Relaxed crystal structures

Tl2PbSb (Pbcm), relaxed in r2SCAN+rVV10:
{"group": "Pbcm", "cell": {"a": 6.396, "b": 12.495, "c": 6.194}, "sites": [["Tl", "4d", 0.1269, 0.1786, 0.25], ["Tl", "4d", 0.3609, 0.4971, 0.25], ["Pb", "4d", 0.1423, 0.9106, 0.25], ["Sb", "4c", 0.569, 0.25, 0]]}

Ni2HfSb (P63/mmc), relaxed in r2SCAN+rVV10:
{"group": "P6_3/mmc", "cell": {"a": 4.167, "c": 8.186}, "sites": [["Ni", "4f", "1/3", "2/3", 0.5962], ["Hf", "2c", "1/3", "2/3", 0.25], ["Sb", "2a", 0, 0, 0]]}

HfTc2Sb (Fm-3m), relaxed in r2SCAN+rVV10:
{"group": "Fm-3m", "cell": {"a": 6.431}, "sites": [["Hf", "4a", 0, 0, 0], ["Tc", "8c", 0.25, 0.25, 0.25], ["Sb", "4b", 0.5, 0.5, 0.5]]}

MgPd2Sb (Fm-3m), relaxed in r2SCAN+rVV10:
{"group": "Fm-3m", "cell": {"a": 6.463}, "sites": [["Mg", "4a", 0, 0, 0], ["Pd", "8c", 0.25, 0.25, 0.25], ["Sb", "4b", 0.5, 0.5, 0.5]]}

Li2CdSb (Fm-3m), relaxed in r2SCAN+rVV10:
{"group": "Fm-3m", "cell": {"a": 6.728}, "sites": [["Li", "8c", 0.25, 0.25, 0.25], ["Cd", "4a", 0, 0, 0], ["Sb", "4b", 0.5, 0.5, 0.5]]}
